Relaxed structures: Pm-3m ScF3(110) on Fd-3m ZnGa2O4(110)

2 cells of ScF3(110) on 1 of ZnGa2O4(110), with [1-10] along [1-10]; the film is strained by +3.2% and +3.2% in the plane and −2.7% along its normal. The learned potential PET-MAD placed the film on the substrate, for up to three pairs of terminations. DFT then relaxed up to 6 Å on each side of the interface, with the rest of the substrate held and the rest of the film rigid, and the same atoms of each slab alone.

The interface (42 F, 28 Ga, 56 O, 14 Sc and 14 Zn atoms), relaxed in r2SCAN+rVV10:
154
Lattice="5.8848 0 0 0 8.3223 0 0 0 53.76" pbc="T T F"
O 2.953 4.869 6.563
O 2.944 1.288 6.943
Ga 2.947 3.179 6.986
Zn 2.944 6.181 7.957
Ga 1.605 0.915 8.345
Ga 4.281 0.913 8.348
O 1.551 2.928 8.313
O 4.336 2.924 8.318
O 1.428 7.407 8.267
O 4.459 7.407 8.268
Zn 0 3.943 8.57
O 0.002 0.962 9.452
Ga 0.002 7.223 9.525
O 2.943 1.165 9.717
Ga 2.942 3.124 9.798
O 2.942 5.07 9.828
O 0.001 5.299 9.84
Zn 0 2.032 11.163
O 1.576 3.222 11.199
O 4.307 3.221 11.2
Ga 1.485 5.237 11.181
Ga 4.399 5.237 11.18
O 1.31 7.183 11.165
O 4.574 7.184 11.166
Zn 2.942 8.228 11.239
O 2.942 5.106 12.509
O 0 5.296 12.509
Ga 2.942 3.121 12.644
Ga 0 7.282 12.644
O 0 0.945 12.778
O 2.942 1.135 12.778
Ga 1.471 1.04 14.115
Ga 4.414 1.04 14.115
O 1.605 3.026 14.115
O 4.279 3.026 14.115
Zn 0 4.161 14.115
Zn 2.942 6.242 14.115
O 1.337 7.377 14.115
O 4.548 7.377 14.115
O 0 0.945 15.452
O 2.942 1.135 15.452
Ga 2.942 3.121 15.586
Ga 0 7.282 15.586
O 2.942 5.106 15.72
O 0 5.296 15.72
Zn 2.942 0 17.057
Zn 0 2.081 17.057
O 1.605 3.216 17.057
O 4.279 3.216 17.057
Ga 1.471 5.202 17.057
Ga 4.414 5.202 17.057
O 1.337 7.187 17.057
O 4.548 7.187 17.057
O 2.942 5.106 18.394
O 0 5.296 18.394
Ga 2.942 3.121 18.529
Ga 0 7.282 18.529
O 0 0.945 18.663
O 2.942 1.135 18.663
Ga 1.471 1.04 20
Ga 4.414 1.04 20
O 1.605 3.026 20
O 4.279 3.026 20
Zn 0 4.161 20
Zn 2.942 6.242 20
O 1.337 7.377 20
O 4.548 7.377 20
O 0 0.945 21.337
O 2.942 1.135 21.337
Ga 2.942 3.121 21.471
Ga 0 7.282 21.471
O 2.942 5.106 21.605
O 0 5.296 21.605
Zn 0.004 2.064 22.932
O 1.59 3.225 22.923
O 4.294 3.224 22.908
Ga 1.474 5.226 22.928
Ga 4.412 5.227 22.937
O 1.321 7.179 22.949
O 4.567 7.181 22.943
Zn 2.941 8.264 22.911
Ga 2.943 3.111 24.317
O 2.934 5.075 24.28
O 0.009 5.286 24.283
O 2.921 1.166 24.476
O 0.038 0.979 24.583
Ga 0.02 7.234 24.551
Ga 4.384 0.968 25.718
O 4.326 2.977 25.76
Zn 0.034 4.087 25.77
O 4.472 7.439 25.797
Ga 1.528 0.96 25.859
O 1.6 2.947 25.889
Zn 2.933 6.276 25.906
O 1.41 7.444 25.851
Ga 3.023 3.223 27.108
F 5.781 1.155 27.335
O 3.048 1.277 27.284
O 3.062 5.006 27.436
F 5.867 4.936 27.529
F 4.208 3.087 28.837
Sc 4.42 5.296 28.848
Sc 4.375 0.971 28.857
F 4.415 7.308 28.906
F 2.91 1.006 30.219
F 0.014 1.111 30.184
F 0.017 5.122 30.253
F 2.971 5.219 30.29
Sc 1.451 1.037 31.619
F 1.488 3.102 31.628
Sc 1.468 5.192 31.613
F 1.43 7.287 31.605
F 2.93 1.033 32.999
F 5.873 1.033 32.999
F 2.93 5.195 32.999
F 5.873 5.195 32.999
Sc 4.402 1.033 34.387
F 4.402 3.114 34.387
Sc 4.402 5.195 34.387
F 4.402 7.275 34.387
F 2.93 1.033 35.774
F 5.873 1.033 35.774
F 2.93 5.195 35.774
F 5.873 5.195 35.774
Sc 1.459 1.033 37.161
F 1.459 3.114 37.161
Sc 1.459 5.195 37.161
F 1.459 7.275 37.161
F 2.93 1.033 38.549
F 5.873 1.033 38.549
F 2.93 5.195 38.549
F 5.873 5.195 38.549
Sc 4.402 1.033 39.936
F 4.402 3.114 39.936
Sc 4.402 5.195 39.936
F 4.402 7.275 39.936
F 2.93 1.033 41.324
F 5.873 1.033 41.324
F 2.93 5.195 41.324
F 5.873 5.195 41.324
Sc 1.459 1.034 42.692
F 1.456 3.113 42.654
Sc 1.459 5.195 42.692
F 1.456 7.274 42.654
F 0.119 1.039 44.175
F 2.803 1.038 44.172
F 0.119 5.2 44.175
F 2.803 5.199 44.172
F 4.398 3.12 45.219
F 4.398 7.281 45.219
Sc 4.402 1.042 45.36
Sc 4.402 5.203 45.36
F 4.404 1.047 47.182
F 4.404 5.208 47.182

The strained slab of Pm-3m ScF3(110) alone (42 F and 14 Sc atoms), relaxed in r2SCAN+rVV10:
56
Lattice="5.8848 0 0 0 8.3223 0 0 0 33.6" pbc="T T F"
F 4.4 1.039 6.785
F 4.403 5.2 6.785
Sc 4.4 1.038 8.596
Sc 4.401 5.199 8.596
F 4.4 3.118 8.775
F 4.4 7.279 8.775
F 0.121 1.036 9.786
F 2.795 1.035 9.785
F 0.12 5.197 9.786
F 2.795 5.197 9.785
Sc 1.458 1.032 11.269
F 1.458 3.113 11.31
Sc 1.459 5.194 11.269
F 1.458 7.275 11.31
F 2.93 1.032 12.64
F 5.872 1.032 12.64
F 2.93 5.193 12.64
F 5.872 5.193 12.64
Sc 4.401 1.032 14.027
F 4.401 3.113 14.027
Sc 4.401 5.193 14.027
F 4.401 7.274 14.027
F 2.93 1.032 15.415
F 5.872 1.032 15.415
F 2.93 5.193 15.415
F 5.872 5.193 15.415
Sc 1.459 1.032 16.802
F 1.459 3.113 16.802
Sc 1.459 5.193 16.802
F 1.459 7.274 16.802
F 2.93 1.032 18.189
F 5.872 1.032 18.189
F 2.93 5.193 18.189
F 5.872 5.193 18.189
Sc 4.401 1.032 19.577
F 4.401 3.113 19.577
Sc 4.401 5.193 19.577
F 4.401 7.274 19.577
F 2.93 1.032 20.964
F 5.872 1.032 20.964
F 2.93 5.193 20.964
F 5.872 5.193 20.964
Sc 1.459 1.032 22.333
F 1.456 3.112 22.295
Sc 1.459 5.194 22.333
F 1.456 7.273 22.295
F 0.119 1.038 23.816
F 2.803 1.036 23.813
F 0.119 5.199 23.816
F 2.803 5.198 23.813
F 4.397 3.119 24.86
F 4.397 7.28 24.86
Sc 4.401 1.041 25
Sc 4.401 5.202 25
F 4.404 1.045 26.822
F 4.404 5.207 26.822
